Relaxed structures: I4/m Nb5Te4(110) on Fm-3m Cu(111)

3 cells of Nb5Te4(110) on 14 of Cu(111), with [1-1-3] along [11-2]; the film is strained by +0.4% and −4.8% in the plane and +2.2% along its normal. The learned potential PET-MAD placed the film on the substrate, for up to three pairs of terminations. DFT then relaxed up to 6 Å on each side of the interface, with the rest of the substrate held and the rest of the film rigid, and the same atoms of each slab alone.

The interface (84 Cu, 30 Nb and 24 Te atoms), relaxed in r2SCAN+rVV10:
138
Lattice="-7.5718 -4.3716 0 2.5239 -8.7432 0 0 0 38.4" pbc="T T F"
Cu -5.047 -10.205 6.644
Cu -2.523 -10.205 6.644
Cu -6.309 -8.019 6.644
Cu -3.785 -8.019 6.644
Cu -1.261 -8.019 6.644
Cu 1.262 -8.019 6.644
Cu -5.047 -5.834 6.644
Cu -2.523 -5.834 6.644
Cu 0.001 -5.834 6.644
Cu -6.309 -3.648 6.644
Cu -3.785 -3.648 6.644
Cu -1.261 -3.648 6.644
Cu -2.523 -1.462 6.644
Cu 0.001 -1.462 6.644
Cu -5.048 -11.663 8.672
Cu -3.786 -9.477 8.672
Cu -1.262 -9.477 8.672
Cu -5.048 -7.291 8.672
Cu -2.524 -7.291 8.672
Cu 0 -7.291 8.672
Cu -6.31 -5.106 8.672
Cu -3.786 -5.105 8.672
Cu -1.262 -5.105 8.672
Cu 1.262 -5.106 8.672
Cu -5.048 -2.92 8.672
Cu -2.524 -2.92 8.672
Cu 0 -2.92 8.672
Cu -1.262 -0.734 8.672
Cu -3.781 -10.927 10.704
Cu -5.043 -8.741 10.704
Cu -2.519 -8.741 10.704
Cu 0.005 -8.741 10.704
Cu -6.305 -6.555 10.704
Cu -3.781 -6.555 10.704
Cu -1.257 -6.555 10.704
Cu 1.267 -6.555 10.704
Cu -7.567 -4.369 10.704
Cu -5.043 -4.369 10.704
Cu -2.519 -4.369 10.704
Cu 0.005 -4.369 10.704
Cu -3.781 -2.184 10.704
Cu -1.257 -2.184 10.704
Cu -3.782 -8.014 12.748
Cu -1.26 -8.027 12.749
Cu 1.263 -8.019 12.744
Cu -2.527 -5.828 12.747
Cu 0.004 -1.46 12.745
Cu -5.056 -10.201 12.759
Cu -2.53 -10.205 12.766
Cu -0.001 -10.197 12.758
Cu -6.312 -8.018 12.767
Cu -5.046 -5.845 12.751
Cu 0.002 -5.829 12.751
Cu -6.308 -3.644 12.752
Cu -3.791 -3.647 12.759
Cu -1.271 -3.639 12.757
Cu -5.051 -11.654 14.785
Cu -3.798 -9.46 14.795
Cu -1.281 -9.495 14.818
Cu -5.029 -7.308 14.803
Cu -2.498 -7.279 14.781
Cu 0.015 -7.291 14.784
Cu -6.283 -5.102 14.789
Cu -3.792 -5.1 14.8
Cu -1.255 -5.09 14.777
Cu 1.256 -5.101 14.834
Cu -5.042 -2.92 14.827
Cu -2.543 -2.895 14.804
Cu -0.016 -2.921 14.8
Cu -1.236 -0.731 14.779
Cu -3.788 -10.903 16.81
Cu -2.553 -8.75 16.836
Cu -0.026 -8.774 16.755
Cu -6.329 -6.621 16.768
Cu -3.781 -6.536 16.8
Cu -1.199 -6.51 16.8
Cu -7.523 -4.372 16.79
Cu -2.51 -4.35 16.79
Cu -1.295 -2.198 16.841
Cu -5.071 -8.777 16.913
Cu 1.278 -6.564 16.882
Cu -0.004 -4.372 16.924
Cu -5.019 -4.322 16.926
Cu -3.806 -2.197 17.023
Te -2.288 -7.147 19.045
Te 1.159 -8.535 19.055
Te -5.646 -5.728 19.057
Nb -3.877 -11.764 19.326
Nb 0.179 -5.896 19.376
Nb -3.208 -4.421 19.359
Te -1.498 -10.568 19.911
Te -4.902 -9.178 19.898
Te -0.716 -3.318 19.885
Nb -0.721 -8.216 21.159
Nb -4.122 -6.798 21.171
Nb 0.113 -0.98 21.177
Nb 1.783 -6.994 21.65
Nb -1.624 -5.519 21.645
Nb -4.959 -4.074 21.65
Nb -3.313 -10.118 22.113
Nb 0.878 -4.287 22.1
Nb -2.466 -2.825 22.121
Te 0.839 -9.213 23.298
Te -2.523 -7.761 23.292
Te -5.895 -6.312 23.31
Nb -4.296 -12.492 23.956
Nb -0.089 -6.664 23.956
Nb -3.455 -5.206 23.956
Te -5.163 -9.786 24.242
Te -0.957 -3.958 24.242
Te -4.322 -2.501 24.242
Te -0.572 -7.89 26.425
Te -3.938 -6.433 26.425
Te -7.303 -4.976 26.425
Nb -5.646 -11.021 26.702
Nb -1.439 -5.192 26.702
Nb -4.805 -3.735 26.702
Te -3.213 -9.938 27.402
Te 0.994 -4.109 27.402
Te -2.371 -2.652 27.402
Nb 0.935 -9.033 28.561
Nb -2.43 -7.575 28.561
Nb -5.796 -6.118 28.561
Nb -4.145 -12.174 28.927
Nb 0.062 -6.345 28.927
Nb -3.303 -4.888 28.927
Nb -1.646 -10.921 29.612
Nb -5.012 -9.464 29.612
Nb -0.805 -3.635 29.612
Te -0.832 -8.496 30.789
Te -4.197 -7.038 30.789
Te 0.01 -1.21 30.789
Nb 1.661 -7.283 31.012
Nb -1.704 -5.826 31.012
Nb -5.07 -4.368 31.012
Te -3.474 -10.567 31.866
Te 0.733 -4.739 31.866
Te -2.633 -3.281 31.866

The strained slab of I4/m Nb5Te4(110) alone (30 Nb and 24 Te atoms), relaxed in r2SCAN+rVV10:
54
Lattice="-7.5718 -4.3716 0 2.5239 -8.7432 0 0 0 26.88" pbc="T T F"
Te 1.079 -8.568 6.811
Te -2.282 -7.12 6.804
Te -5.632 -5.628 6.824
Nb -4.092 -11.889 7.743
Nb 0.13 -6.071 7.74
Nb -3.196 -4.622 7.744
Te -1.553 -10.636 8.054
Te -4.92 -9.163 8.062
Te -0.698 -3.333 8.067
Nb -0.722 -8.117 9.127
Nb -4.055 -6.667 9.133
Nb 0.153 -0.83 9.129
Nb 1.768 -6.911 9.887
Nb -1.573 -5.462 9.892
Nb -4.946 -4.005 9.883
Nb -3.314 -10.077 10.266
Nb 0.902 -4.246 10.274
Nb -2.472 -2.797 10.274
Te 0.856 -9.156 11.366
Te -2.511 -7.7 11.382
Te -5.873 -6.238 11.378
Nb -4.295 -12.477 12.142
Nb -0.088 -6.648 12.142
Nb -3.453 -5.191 12.142
Te -1.797 -11.228 12.428
Te -5.162 -9.771 12.428
Te -0.956 -3.942 12.428
Te -0.571 -7.875 14.611
Te -3.936 -6.418 14.611
Te -7.302 -4.961 14.611
Nb -5.645 -11.006 14.888
Nb -1.438 -5.177 14.888
Nb -4.804 -3.72 14.888
Te -3.211 -9.923 15.588
Te 0.995 -4.094 15.588
Te -2.37 -2.637 15.588
Nb 0.936 -9.017 16.747
Nb -2.429 -7.56 16.747
Nb -5.794 -6.103 16.747
Nb -4.144 -12.159 17.113
Nb 0.063 -6.33 17.113
Nb -3.302 -4.873 17.113
Nb -1.645 -10.906 17.798
Nb -5.01 -9.448 17.798
Nb -0.804 -3.62 17.798
Te -0.831 -8.48 18.975
Te -4.196 -7.023 18.975
Te 0.011 -1.194 18.975
Nb 1.662 -7.267 19.198
Nb -1.703 -5.81 19.198
Nb -5.068 -4.353 19.198
Te -3.473 -10.552 20.052
Te 0.734 -4.723 20.052
Te -2.631 -3.266 20.052
